Relaxed structures: Pm-3m BaZrO3(100) on Pm-3m KHgF3(100)

5 cells of BaZrO3(100) on 4 of KHgF3(100), with [02-1] along [010]; the film is strained by −3.8% and −3.8% in the plane and +2.3% along its normal. The learned potential PET-MAD placed the film on the substrate, for up to three pairs of terminations. DFT then relaxed up to 6 Å on each side of the interface, with the rest of the substrate held and the rest of the film rigid, and the same atoms of each slab alone.

The interface (25 Ba, 60 F, 20 Hg, 20 K, 75 O and 25 Zr atoms), relaxed in r2SCAN+rVV10:
225
Lattice="9.0205 0 0 0 9.0205 0 0 0 56" pbc="T T F"
F 2.127 2.967 7.394
F 6.638 2.967 7.394
F 2.127 7.477 7.394
F 6.638 7.477 7.394
K 4.392 4.198 7.754
K 8.902 4.198 7.754
K 4.392 8.709 7.754
K 8.902 8.709 7.754
F 4.323 1.912 9.149
F 8.833 1.912 9.149
F 4.323 6.422 9.149
F 8.833 6.422 9.149
Hg 2.063 2.162 9.467
Hg 6.573 2.162 9.467
Hg 2.063 6.672 9.467
Hg 6.573 6.672 9.467
F 1.755 4.448 9.995
F 6.265 4.448 9.995
F 1.755 8.958 9.995
F 6.265 8.958 9.995
F 2.729 2.24 11.64
F 7.239 2.24 11.64
F 2.729 6.75 11.64
F 7.239 6.75 11.64
K 4.227 0.005 11.799
K 8.738 0.005 11.799
K 4.227 4.516 11.799
K 8.738 4.516 11.799
F 2.255 0 13.867
F 6.765 0 13.867
F 0 2.255 13.867
Hg 2.255 2.255 13.867
F 4.51 2.255 13.867
Hg 6.765 2.255 13.867
F 2.255 4.51 13.867
F 6.765 4.51 13.867
F 0 6.765 13.867
Hg 2.255 6.765 13.867
F 4.51 6.765 13.867
Hg 6.765 6.765 13.867
K 0 0 16.122
K 4.51 0 16.122
F 2.255 2.255 16.122
F 6.765 2.255 16.122
K 0 4.51 16.122
K 4.51 4.51 16.122
F 2.255 6.765 16.122
F 6.765 6.765 16.122
F 2.255 0 18.377
F 6.765 0 18.377
F 0 2.255 18.377
Hg 2.255 2.255 18.377
F 4.51 2.255 18.377
Hg 6.765 2.255 18.377
F 2.255 4.51 18.377
F 6.765 4.51 18.377
F 0 6.765 18.377
Hg 2.255 6.765 18.377
F 4.51 6.765 18.377
Hg 6.765 6.765 18.377
K 0 0 20.632
K 4.51 0 20.632
F 2.255 2.255 20.632
F 6.765 2.255 20.632
K 0 4.51 20.632
K 4.51 4.51 20.632
F 2.255 6.765 20.632
F 6.765 6.765 20.632
F 2.255 0 22.887
F 6.765 0 22.887
F 0 2.255 22.887
Hg 2.255 2.255 22.887
F 4.51 2.255 22.887
Hg 6.765 2.255 22.887
F 2.255 4.51 22.887
F 6.765 4.51 22.887
F 0 6.765 22.887
Hg 2.255 6.765 22.887
F 4.51 6.765 22.887
Hg 6.765 6.765 22.887
K 8.904 8.787 24.627
K 4.367 9.018 24.603
K 4.773 4.829 24.895
F 1.304 1.748 25.148
F 6.6 2.884 25.06
F 7.224 6.636 25.116
F 2.736 6.909 25.182
K 8.691 4.285 25.526
F 3.941 2.438 25.631
F 6.59 0.251 25.832
Hg 5.651 2.289 26.983
Hg 2.051 1.697 27.063
F 2.123 4.25 27.149
F 4.95 6.308 27.148
F 0.76 8.183 27.228
F 3.953 8.908 27.22
F 8.377 2.192 27.319
F 6.584 4.533 27.298
Hg 7.066 7.924 27.268
Hg 2.757 6.695 27.382
O 3.078 2.087 28.832
O 7.754 6.775 28.823
O 5.919 1.472 28.932
Zr 5.953 5.612 29.02
O 1.651 5.948 29.14
Zr 4.224 0.278 29.321
Zr 7.867 2.294 29.317
Zr 2.361 4.012 29.266
Zr 0.559 7.739 29.363
O 4.236 4.736 29.464
O 5.154 7.561 29.488
O 8.598 0.418 29.613
O 2.378 8.544 29.615
O 0.588 3.183 29.668
O 6.95 4.045 29.772
O 4.306 0.578 31.364
O 2.452 4.004 31.408
Ba 3.353 6.663 31.428
O 0.447 7.445 31.395
Ba 1.476 1.324 31.487
O 7.694 2.108 31.485
Ba 5.144 3.168 31.484
Ba 8.673 4.882 31.526
O 6.045 5.875 31.471
Ba 6.877 8.47 31.476
O 2.404 8.491 33.395
O 0.57 3.137 33.548
Zr 4.195 0.401 33.602
O 8.792 0.418 33.605
O 3.241 2.17 33.637
Zr 7.797 2.184 33.58
Zr 2.399 4.003 33.591
O 6.915 4.004 33.617
O 4.218 4.861 33.608
O 1.518 5.814 33.628
Zr 6.005 5.815 33.552
Zr 0.593 7.601 33.606
O 5.036 7.597 33.602
O 6.009 1.25 33.661
O 7.791 6.76 33.659
O 4.197 0.392 35.732
Ba 1.491 1.294 35.732
O 7.806 2.196 35.732
Ba 5.099 3.098 35.732
O 2.393 4 35.732
Ba 8.708 4.902 35.732
O 6.002 5.804 35.732
Ba 3.295 6.706 35.732
O 0.589 7.609 35.732
Ba 6.904 8.511 35.732
Zr 4.197 0.392 37.877
O 8.708 0.392 37.877
O 6.002 1.294 37.877
O 3.295 2.196 37.877
Zr 7.806 2.196 37.877
O 0.589 3.098 37.877
Zr 2.393 4 37.877
O 6.904 4 37.877
O 4.197 4.902 37.877
O 1.491 5.804 37.877
Zr 6.002 5.804 37.877
O 7.806 6.706 37.877
Zr 0.589 7.609 37.877
O 5.099 7.609 37.877
O 2.393 8.511 37.877
O 4.197 0.392 40.022
Ba 1.491 1.294 40.022
O 7.806 2.196 40.022
Ba 5.099 3.098 40.022
O 2.393 4 40.022
Ba 8.708 4.902 40.022
O 6.002 5.804 40.022
Ba 3.295 6.706 40.022
O 0.589 7.609 40.022
Ba 6.904 8.511 40.022
Zr 4.197 0.392 42.168
O 8.708 0.392 42.168
O 6.002 1.294 42.168
O 3.295 2.196 42.168
Zr 7.806 2.196 42.168
O 0.589 3.098 42.168
Zr 2.393 4 42.168
O 6.904 4 42.168
O 4.197 4.902 42.168
O 1.491 5.804 42.168
Zr 6.002 5.804 42.168
O 7.806 6.706 42.168
Zr 0.589 7.609 42.168
O 5.099 7.609 42.168
O 2.393 8.511 42.168
O 4.197 0.391 44.301
Ba 1.493 1.294 44.285
O 7.806 2.196 44.301
Ba 5.101 3.098 44.285
O 2.393 4 44.301
Ba 8.709 4.902 44.285
O 6.001 5.804 44.301
Ba 3.297 6.707 44.285
O 0.589 7.608 44.301
Ba 6.905 8.511 44.285
Zr 4.196 0.391 46.485
O 8.694 0.384 46.467
O 5.999 1.288 46.467
O 3.282 2.188 46.467
Zr 7.804 2.195 46.485
O 0.587 3.092 46.467
Zr 2.392 3.999 46.485
O 6.89 3.992 46.467
O 4.195 4.896 46.467
O 1.478 5.796 46.467
Zr 6 5.803 46.485
O 7.803 6.7 46.467
Zr 0.588 7.607 46.485
O 5.086 7.601 46.467
O 2.391 8.504 46.467
Ba 1.494 1.295 48.492
Ba 5.102 3.099 48.492
Ba 8.71 4.904 48.492
Ba 3.298 6.708 48.492
Ba 6.906 8.512 48.492
O 4.192 0.386 48.576
O 7.8 2.19 48.576
O 2.388 3.994 48.576
O 5.996 5.798 48.576
O 0.584 7.602 48.576

The strained slab of Pm-3m BaZrO3(100) alone (25 Ba, 75 O and 25 Zr atoms), relaxed in r2SCAN+rVV10:
125
Lattice="9.0205 0 0 0 9.0205 0 0 0 33.6" pbc="T T F"
O 6.011 1.291 7.041
O 0.599 3.095 7.042
O 4.207 4.902 7.048
O 7.816 6.709 7.045
O 2.404 8.511 7.026
Zr 4.206 0.391 7.328
Zr 7.814 2.195 7.329
Zr 2.402 3.999 7.33
Zr 6.012 5.804 7.33
Zr 0.602 7.609 7.329
O 8.719 0.392 7.516
O 3.306 2.195 7.513
O 6.913 4 7.505
O 1.5 5.803 7.511
O 5.108 7.607 7.514
Ba 5.109 3.098 9.348
Ba 8.717 4.904 9.348
Ba 3.307 6.703 9.349
Ba 6.914 8.51 9.348
O 4.202 0.39 9.38
Ba 1.5 1.296 9.351
O 7.812 2.2 9.38
O 2.401 4 9.38
O 6.014 5.801 9.38
O 0.607 7.61 9.38
Zr 4.207 0.392 11.541
O 6.01 1.295 11.485
Zr 7.815 2.196 11.542
O 0.6 3.095 11.484
Zr 2.403 4 11.543
O 4.207 4.902 11.482
Zr 6.012 5.804 11.543
O 7.817 6.704 11.483
Zr 0.6 7.609 11.542
O 2.404 8.509 11.494
O 8.714 0.39 11.589
O 3.304 2.195 11.591
O 6.913 4 11.596
O 1.499 5.803 11.592
O 5.11 7.608 11.591
O 4.207 0.393 13.673
Ba 1.501 1.294 13.673
O 7.815 2.197 13.673
Ba 5.109 3.099 13.673
O 2.403 4.001 13.673
Ba 8.717 4.903 13.673
O 6.011 5.805 13.673
Ba 3.305 6.707 13.673
O 0.599 7.609 13.673
Ba 6.913 8.511 13.673
Zr 4.207 0.393 15.818
O 8.717 0.393 15.818
O 6.011 1.294 15.818
O 3.305 2.197 15.818
Zr 7.815 2.197 15.818
O 0.599 3.099 15.818
Zr 2.403 4.001 15.818
O 6.913 4.001 15.818
O 4.207 4.903 15.818
O 1.501 5.805 15.818
Zr 6.011 5.805 15.818
O 7.815 6.707 15.818
Zr 0.599 7.609 15.818
O 5.109 7.609 15.818
O 2.403 8.511 15.818
O 4.207 0.393 17.963
Ba 1.501 1.294 17.963
O 7.815 2.197 17.963
Ba 5.109 3.099 17.963
O 2.403 4.001 17.963
Ba 8.717 4.903 17.963
O 6.011 5.805 17.963
Ba 3.305 6.707 17.963
O 0.599 7.609 17.963
Ba 6.913 8.511 17.963
Zr 4.207 0.393 20.108
O 8.717 0.393 20.108
O 6.011 1.294 20.108
O 3.305 2.197 20.108
Zr 7.815 2.197 20.108
O 0.599 3.099 20.108
Zr 2.403 4.001 20.108
O 6.913 4.001 20.108
O 4.207 4.903 20.108
O 1.501 5.805 20.108
Zr 6.011 5.805 20.108
O 7.815 6.707 20.108
Zr 0.599 7.609 20.108
O 5.109 7.609 20.108
O 2.403 8.511 20.108
O 4.207 0.392 22.242
Ba 1.503 1.295 22.226
O 7.815 2.196 22.242
Ba 5.111 3.099 22.226
O 2.403 4 22.242
Ba 8.719 4.903 22.226
O 6.011 5.804 22.242
Ba 3.307 6.707 22.226
O 0.599 7.608 22.242
Ba 6.915 8.511 22.226
Zr 4.206 0.391 24.425
O 8.704 0.385 24.407
O 6.009 1.288 24.407
O 3.291 2.189 24.407
Zr 7.814 2.195 24.425
O 0.597 3.092 24.407
Zr 2.402 3.999 24.425
O 6.899 3.993 24.407
O 4.205 4.896 24.407
O 1.487 5.797 24.407
Zr 6.01 5.803 24.425
O 7.813 6.7 24.407
Zr 0.597 7.607 24.425
O 5.095 7.601 24.407
O 2.401 8.504 24.407
Ba 1.504 1.296 26.433
Ba 5.112 3.1 26.433
Ba 8.72 4.904 26.433
Ba 3.308 6.708 26.433
Ba 6.916 8.512 26.433
O 4.202 0.386 26.517
O 7.81 2.19 26.517
O 2.397 3.994 26.517
O 6.006 5.799 26.517
O 0.593 7.603 26.517

The interface (25 Ba, 60 F, 20 Hg, 20 K, 75 O and 25 Zr atoms), relaxed in r2SCAN+rVV10:
225
Lattice="9.0205 0 0 0 9.0205 0 0 0 56" pbc="T T F"
F 2.127 2.967 7.377
F 6.638 2.967 7.377
F 2.127 7.477 7.377
F 6.638 7.477 7.377
K 4.392 4.198 7.738
K 8.902 4.198 7.738
K 4.392 8.709 7.738
K 8.902 8.709 7.738
F 4.323 1.912 9.133
F 8.833 1.912 9.133
F 4.323 6.422 9.133
F 8.833 6.422 9.133
Hg 2.063 2.162 9.451
Hg 6.573 2.162 9.451
Hg 2.063 6.672 9.451
Hg 6.573 6.672 9.451
F 1.755 4.448 9.978
F 6.265 4.448 9.978
F 1.755 8.958 9.978
F 6.265 8.958 9.978
F 2.729 2.24 11.623
F 7.239 2.24 11.623
F 2.729 6.75 11.623
F 7.239 6.75 11.623
K 4.227 0.005 11.782
K 8.738 0.005 11.782
K 4.227 4.516 11.782
K 8.738 4.516 11.782
F 2.255 0 13.85
F 6.765 0 13.85
F 0 2.255 13.85
Hg 2.255 2.255 13.85
F 4.51 2.255 13.85
Hg 6.765 2.255 13.85
F 2.255 4.51 13.85
F 6.765 4.51 13.85
F 0 6.765 13.85
Hg 2.255 6.765 13.85
F 4.51 6.765 13.85
Hg 6.765 6.765 13.85
K 0 0 16.105
K 4.51 0 16.105
F 2.255 2.255 16.105
F 6.765 2.255 16.105
K 0 4.51 16.105
K 4.51 4.51 16.105
F 2.255 6.765 16.105
F 6.765 6.765 16.105
F 2.255 0 18.36
F 6.765 0 18.36
F 0 2.255 18.36
Hg 2.255 2.255 18.36
F 4.51 2.255 18.36
Hg 6.765 2.255 18.36
F 2.255 4.51 18.36
F 6.765 4.51 18.36
F 0 6.765 18.36
Hg 2.255 6.765 18.36
F 4.51 6.765 18.36
Hg 6.765 6.765 18.36
K 0 0 20.615
K 4.51 0 20.615
F 2.255 2.255 20.615
F 6.765 2.255 20.615
K 0 4.51 20.615
K 4.51 4.51 20.615
F 2.255 6.765 20.615
F 6.765 6.765 20.615
F 2.255 0 22.87
F 6.765 0 22.87
F 0 2.255 22.87
Hg 2.255 2.255 22.87
F 4.51 2.255 22.87
Hg 6.765 2.255 22.87
F 2.255 4.51 22.87
F 6.765 4.51 22.87
F 0 6.765 22.87
Hg 2.255 6.765 22.87
F 4.51 6.765 22.87
Hg 6.765 6.765 22.87
K 0.051 4.428 24.489
K 4.482 8.924 24.676
K 0.028 8.897 24.802
F 5.912 1.983 25.11
F 2.199 2.695 25.073
F 7.542 6.495 25.088
F 2.275 7.371 25.109
K 4.553 4.337 25.457
F 8.475 2.193 25.737
F 4.809 6.707 26.597
F 1.095 5.315 26.817
F 1.321 0.419 27.04
F 6.877 4.114 26.967
Hg 6.58 1.622 27.121
Hg 1.1 2.763 27.106
Hg 7.967 6.192 27.165
Hg 2.74 7.609 27.183
F 7.591 8.501 27.181
F 4.442 0.388 27.278
F 3.214 3.617 27.541
Ba 5.549 7.439 29.01
O 6.543 1.226 29.22
Ba 0.117 0.051 29.307
Ba 3.764 1.883 29.283
O 0.928 2.745 29.289
Ba 2.057 5.276 29.302
O 8.242 6.333 29.267
O 2.778 7.901 29.277
Ba 7.3 3.774 29.493
O 4.803 4.867 29.496
O 4.666 0.03 31.181
O 2.003 0.984 31.337
O 7.307 8.172 31.262
O 2.859 3.67 31.418
O 0.201 4.609 31.402
Zr 4.672 4.635 31.446
Zr 2.862 8.16 31.445
Zr 6.439 0.972 31.466
O 8.264 1.845 31.53
Zr 1.05 2.762 31.462
O 5.517 2.758 31.497
Zr 8.261 6.404 31.467
O 1.003 7.375 31.504
O 6.533 5.411 31.725
O 3.702 6.377 31.755
Ba 0.166 0.07 33.608
O 6.421 0.909 33.565
Ba 3.755 1.916 33.601
O 1.066 2.771 33.587
Ba 7.344 3.686 33.621
Ba 1.961 5.479 33.609
O 8.299 6.444 33.602
Ba 5.549 7.255 33.625
O 2.862 8.29 33.586
O 4.646 4.535 33.677
O 4.658 0.075 35.751
O 1.952 0.977 35.751
Zr 6.462 0.977 35.751
O 8.266 1.879 35.751
Zr 1.05 2.781 35.751
O 5.56 2.781 35.751
O 2.854 3.683 35.751
O 0.147 4.585 35.751
Zr 4.658 4.585 35.751
O 6.462 5.488 35.751
O 3.756 6.39 35.751
Zr 8.266 6.39 35.751
O 1.05 7.292 35.751
Zr 2.854 8.194 35.751
O 7.364 8.194 35.751
Ba 0.147 0.075 37.897
O 6.462 0.977 37.897
Ba 3.756 1.879 37.897
O 1.05 2.781 37.897
Ba 7.364 3.683 37.897
O 4.658 4.585 37.897
Ba 1.952 5.488 37.897
O 8.266 6.39 37.897
Ba 5.56 7.292 37.897
O 2.854 8.194 37.897
O 4.658 0.075 40.042
O 1.952 0.977 40.042
Zr 6.462 0.977 40.042
O 8.266 1.879 40.042
Zr 1.05 2.781 40.042
O 5.56 2.781 40.042
O 2.854 3.683 40.042
O 0.147 4.585 40.042
Zr 4.658 4.585 40.042
O 6.462 5.488 40.042
O 3.756 6.39 40.042
Zr 8.266 6.39 40.042
O 1.05 7.292 40.042
Zr 2.854 8.194 40.042
O 7.364 8.194 40.042
Ba 0.147 0.075 42.187
O 6.462 0.977 42.187
Ba 3.756 1.879 42.187
O 1.05 2.781 42.187
Ba 7.364 3.683 42.187
O 4.658 4.585 42.187
Ba 1.952 5.488 42.187
O 8.266 6.39 42.187
Ba 5.56 7.292 42.187
O 2.854 8.194 42.187
O 4.661 0.071 44.323
O 1.957 0.979 44.318
Zr 6.461 0.977 44.315
O 8.269 1.876 44.323
Zr 1.049 2.781 44.315
O 5.565 2.783 44.318
O 2.857 3.68 44.323
O 0.153 4.587 44.318
Zr 4.657 4.585 44.315
O 6.465 5.484 44.323
O 3.761 6.391 44.318
Zr 8.265 6.389 44.315
O 1.052 7.288 44.323
Zr 2.853 8.193 44.315
O 7.369 8.195 44.318
Ba 0.148 0.074 46.522
O 6.462 0.975 46.471
Ba 3.756 1.879 46.522
O 1.05 2.779 46.471
Ba 7.364 3.683 46.522
O 4.658 4.583 46.471
Ba 1.952 5.487 46.522
O 8.266 6.387 46.471
Ba 5.56 7.291 46.522
O 2.854 8.191 46.471
Zr 6.462 0.975 48.507
Zr 1.05 2.779 48.507
Zr 4.658 4.583 48.507
Zr 8.266 6.388 48.507
Zr 2.854 8.192 48.507
O 4.661 0.071 48.557
O 1.954 0.975 48.566
O 8.269 1.875 48.557
O 5.562 2.779 48.566
O 2.857 3.679 48.557
O 0.15 4.583 48.566
O 6.465 5.483 48.557
O 3.758 6.388 48.566
O 1.053 7.287 48.557
O 7.366 8.192 48.566

The strained slab of Pm-3m BaZrO3(100) alone (25 Ba, 75 O and 25 Zr atoms), relaxed in r2SCAN+rVV10:
125
Lattice="9.0205 0 0 0 9.0205 0 0 0 33.6" pbc="T T F"
O 6.493 0.955 7.188
O 1.081 2.76 7.188
O 4.689 4.564 7.188
O 8.297 6.368 7.188
O 2.885 8.172 7.188
Ba 0.181 0.058 7.273
Ba 3.789 1.862 7.273
Ba 7.397 3.666 7.273
Ba 1.985 5.47 7.273
Ba 5.593 7.274 7.273
O 4.692 0.051 9.299
O 1.982 0.956 9.301
Zr 6.494 0.958 9.282
O 8.3 1.855 9.299
Zr 1.081 2.762 9.282
O 5.59 2.76 9.301
O 2.888 3.659 9.299
O 0.177 4.564 9.301
Zr 4.69 4.566 9.282
O 6.496 5.463 9.299
O 3.786 6.369 9.301
Zr 8.298 6.37 9.282
O 1.084 7.267 9.299
Zr 2.885 8.174 9.282
O 7.394 8.173 9.301
Ba 0.181 0.057 11.476
O 6.494 0.957 11.463
Ba 3.789 1.861 11.476
O 1.082 2.761 11.463
Ba 7.397 3.665 11.476
O 4.69 4.565 11.463
Ba 1.985 5.469 11.476
O 8.298 6.37 11.463
Ba 5.593 7.274 11.476
O 2.886 8.174 11.463
O 4.689 0.057 13.597
O 1.983 0.959 13.597
Zr 6.494 0.959 13.597
O 8.298 1.861 13.597
Zr 1.081 2.763 13.597
O 5.592 2.763 13.597
O 2.885 3.665 13.597
O 0.179 4.567 13.597
Zr 4.689 4.567 13.597
O 6.494 5.47 13.597
O 3.788 6.372 13.597
Zr 8.298 6.372 13.597
O 1.081 7.274 13.597
Zr 2.885 8.176 13.597
O 7.396 8.176 13.597
Ba 0.179 0.057 15.742
O 6.494 0.959 15.742
Ba 3.788 1.861 15.742
O 1.081 2.763 15.742
Ba 7.396 3.665 15.742
O 4.689 4.567 15.742
Ba 1.983 5.47 15.742
O 8.298 6.372 15.742
Ba 5.592 7.274 15.742
O 2.885 8.176 15.742
O 4.689 0.057 17.887
O 1.983 0.959 17.887
Zr 6.494 0.959 17.887
O 8.298 1.861 17.887
Zr 1.081 2.763 17.887
O 5.592 2.763 17.887
O 2.885 3.665 17.887
O 0.179 4.567 17.887
Zr 4.689 4.567 17.887
O 6.494 5.47 17.887
O 3.788 6.372 17.887
Zr 8.298 6.372 17.887
O 1.081 7.274 17.887
Zr 2.885 8.176 17.887
O 7.396 8.176 17.887
Ba 0.179 0.057 20.032
O 6.494 0.959 20.032
Ba 3.788 1.861 20.032
O 1.081 2.763 20.032
Ba 7.396 3.665 20.032
O 4.689 4.567 20.032
Ba 1.983 5.47 20.032
O 8.298 6.372 20.032
Ba 5.592 7.274 20.032
O 2.885 8.176 20.032
O 4.692 0.053 22.169
O 1.989 0.961 22.163
Zr 6.493 0.959 22.16
O 8.301 1.857 22.169
Zr 1.08 2.763 22.16
O 5.597 2.765 22.163
O 2.888 3.662 22.169
O 0.184 4.569 22.163
Zr 4.689 4.567 22.16
O 6.497 5.466 22.169
O 3.793 6.373 22.163
Zr 8.297 6.371 22.16
O 1.084 7.27 22.169
Zr 2.885 8.175 22.16
O 7.401 8.177 22.163
O 6.494 0.957 24.317
O 1.082 2.761 24.317
O 4.69 4.565 24.317
O 8.298 6.369 24.317
O 2.886 8.173 24.317
Ba 0.18 0.056 24.368
Ba 3.788 1.861 24.368
Ba 7.396 3.665 24.368
Ba 1.984 5.469 24.368
Ba 5.592 7.273 24.368
O 4.693 0.053 26.403
O 1.986 0.957 26.412
Zr 6.494 0.957 26.353
O 8.301 1.857 26.403
Zr 1.081 2.761 26.353
O 5.594 2.761 26.412
O 2.889 3.661 26.403
O 0.182 4.565 26.412
Zr 4.689 4.565 26.353
O 6.497 5.465 26.403
O 3.79 6.369 26.412
Zr 8.298 6.369 26.353
O 1.085 7.269 26.403
Zr 2.885 8.174 26.353
O 7.398 8.174 26.412

The interface (25 Ba, 60 F, 20 Hg, 20 K, 75 O and 25 Zr atoms), relaxed in r2SCAN+rVV10:
225
Lattice="9.0205 0 0 0 9.0205 0 0 0 56" pbc="T T F"
Hg 2.244 2.246 7.063
Hg 6.754 2.246 7.063
Hg 2.244 6.756 7.063
Hg 6.754 6.756 7.063
F 4.499 2.241 7.194
F 9.009 2.241 7.194
F 2.241 4.5 7.17
F 6.751 4.5 7.17
F 4.499 6.752 7.194
F 9.009 6.752 7.194
F 2.241 9.01 7.17
F 6.751 9.01 7.17
K 4.504 4.496 9.216
K 9.015 4.496 9.216
K 4.504 9.007 9.216
K 9.015 9.007 9.216
F 2.253 2.251 9.342
F 6.763 2.251 9.342
F 2.253 6.761 9.342
F 6.763 6.761 9.342
F 2.255 0 11.586
F 6.765 0 11.586
F 0 2.255 11.586
Hg 2.255 2.255 11.586
F 4.51 2.255 11.586
Hg 6.765 2.255 11.586
F 2.255 4.51 11.586
F 6.765 4.51 11.586
F 0 6.765 11.586
Hg 2.255 6.765 11.586
F 4.51 6.765 11.586
Hg 6.765 6.765 11.586
K 0 0 13.841
K 4.51 0 13.841
F 2.255 2.255 13.841
F 6.765 2.255 13.841
K 0 4.51 13.841
K 4.51 4.51 13.841
F 2.255 6.765 13.841
F 6.765 6.765 13.841
F 2.255 0 16.096
F 6.765 0 16.096
F 0 2.255 16.096
Hg 2.255 2.255 16.096
F 4.51 2.255 16.096
Hg 6.765 2.255 16.096
F 2.255 4.51 16.096
F 6.765 4.51 16.096
F 0 6.765 16.096
Hg 2.255 6.765 16.096
F 4.51 6.765 16.096
Hg 6.765 6.765 16.096
K 0 0 18.351
K 4.51 0 18.351
F 2.255 2.255 18.351
F 6.765 2.255 18.351
K 0 4.51 18.351
K 4.51 4.51 18.351
F 2.255 6.765 18.351
F 6.765 6.765 18.351
F 2.255 0 20.607
F 6.765 0 20.607
F 0 2.255 20.607
Hg 2.255 2.255 20.607
F 4.51 2.255 20.607
Hg 6.765 2.255 20.607
F 2.255 4.51 20.607
F 6.765 4.51 20.607
F 0 6.765 20.607
Hg 2.255 6.765 20.607
F 4.51 6.765 20.607
Hg 6.765 6.765 20.607
K 4.628 4.456 22.628
K 4.519 0.219 22.665
K 0.059 4.667 22.692
K 8.958 8.687 22.712
F 6.325 2.284 22.837
F 2.888 2.432 22.792
F 1.811 6.694 22.804
F 7.081 6.536 22.878
F 8.906 1.901 24.565
F 4.189 6.04 24.831
F 2.849 0.179 24.892
Hg 2.348 2.263 24.948
F 6.205 8.722 24.901
F 1.67 4.299 25.029
Hg 6.908 2.178 25.058
Hg 2.219 6.758 25.086
F 0.256 7.562 25.094
Hg 6.757 6.772 25.232
F 4.939 2.742 25.421
F 7.25 4.807 25.517
K 8.978 3.498 27.233
K 4.879 0.981 27.291
F 7.661 1.011 27.283
F 2.317 2.24 27.259
K 3.465 4.895 27.306
F 1.032 6.024 27.34
F 3.827 7.588 27.348
K 1.321 8.733 27.383
O 4.334 3.109 29.056
O 7.814 4.928 29.192
Zr 7.788 0.545 29.407
O 0.604 1.481 29.433
O 5.016 5.841 29.446
Zr 0.573 5.942 29.435
O 3.259 0.475 29.48
Zr 2.461 2.333 29.493
O 1.599 4.165 29.474
Zr 4.176 7.673 29.454
O 8.735 7.772 29.465
O 5.975 8.648 29.457
Zr 6.02 4.108 29.612
O 6.915 2.313 29.789
O 2.359 6.841 29.772
Ba 6.91 6.887 31.54
Ba 1.488 8.638 31.537
O 7.844 0.444 31.575
Ba 5.13 1.345 31.584
O 2.502 2.358 31.56
Ba 8.755 3.185 31.565
O 5.952 4.2 31.605
Ba 3.252 5.076 31.606
O 0.447 5.862 31.567
O 4.279 7.728 31.594
Zr 7.822 0.512 33.713
O 0.592 1.452 33.697
Zr 2.416 2.318 33.746
O 6.911 2.317 33.678
O 1.529 4.133 33.734
Zr 0.577 5.92 33.717
O 2.393 6.817 33.65
Zr 4.204 7.725 33.725
O 6.008 8.641 33.733
O 3.275 0.497 33.755
O 4.224 3.189 33.78
Zr 6.007 4.123 33.765
O 7.813 5.002 33.788
O 5.096 5.919 33.786
O 8.722 7.73 33.777
O 7.814 0.511 35.873
Ba 5.108 1.413 35.873
O 2.401 2.315 35.873
Ba 8.716 3.217 35.873
O 6.01 4.119 35.873
Ba 3.304 5.021 35.873
O 0.597 5.923 35.873
Ba 6.912 6.825 35.873
O 4.206 7.728 35.873
Ba 1.499 8.63 35.873
O 3.304 0.511 38.018
Zr 7.814 0.511 38.018
O 0.597 1.413 38.018
Zr 2.401 2.315 38.018
O 6.912 2.315 38.018
O 4.206 3.217 38.018
O 1.499 4.119 38.018
Zr 6.01 4.119 38.018
O 7.814 5.021 38.018
Zr 0.597 5.923 38.018
O 5.108 5.923 38.018
O 2.401 6.825 38.018
Zr 4.206 7.728 38.018
O 8.716 7.728 38.018
O 6.01 8.63 38.018
O 7.814 0.511 40.164
Ba 5.108 1.413 40.164
O 2.401 2.315 40.164
Ba 8.716 3.217 40.164
O 6.01 4.119 40.164
Ba 3.304 5.021 40.164
O 0.597 5.923 40.164
Ba 6.912 6.825 40.164
O 4.206 7.728 40.164
Ba 1.499 8.63 40.164
O 3.304 0.511 42.309
Zr 7.814 0.511 42.309
O 0.597 1.413 42.309
Zr 2.401 2.315 42.309
O 6.912 2.315 42.309
O 4.206 3.217 42.309
O 1.499 4.119 42.309
Zr 6.01 4.119 42.309
O 7.814 5.021 42.309
Zr 0.597 5.923 42.309
O 5.108 5.923 42.309
O 2.401 6.825 42.309
Zr 4.206 7.728 42.309
O 8.716 7.728 42.309
O 6.01 8.63 42.309
O 7.814 0.51 44.443
Ba 5.109 1.413 44.427
O 2.401 2.315 44.443
Ba 8.717 3.217 44.427
O 6.01 4.119 44.443
Ba 3.305 5.021 44.427
O 0.597 5.923 44.443
Ba 6.913 6.826 44.427
O 4.205 7.727 44.443
Ba 1.501 8.63 44.427
O 3.29 0.503 46.608
Zr 7.812 0.51 46.626
O 0.595 1.407 46.608
Zr 2.4 2.314 46.626
O 6.898 2.307 46.608
O 4.203 3.211 46.608
O 1.486 4.111 46.608
Zr 6.008 4.118 46.626
O 7.811 5.015 46.608
Zr 0.596 5.922 46.626
O 5.094 5.915 46.608
O 2.399 6.819 46.608
Zr 4.204 7.726 46.626
O 8.702 7.72 46.608
O 6.007 8.623 46.608
Ba 5.11 1.415 48.633
Ba 8.718 3.219 48.633
Ba 3.306 5.023 48.633
Ba 6.914 6.827 48.633
Ba 1.502 8.631 48.633
O 7.808 0.505 48.718
O 2.396 2.309 48.718
O 6.004 4.113 48.718
O 0.592 5.917 48.718
O 4.2 7.721 48.718
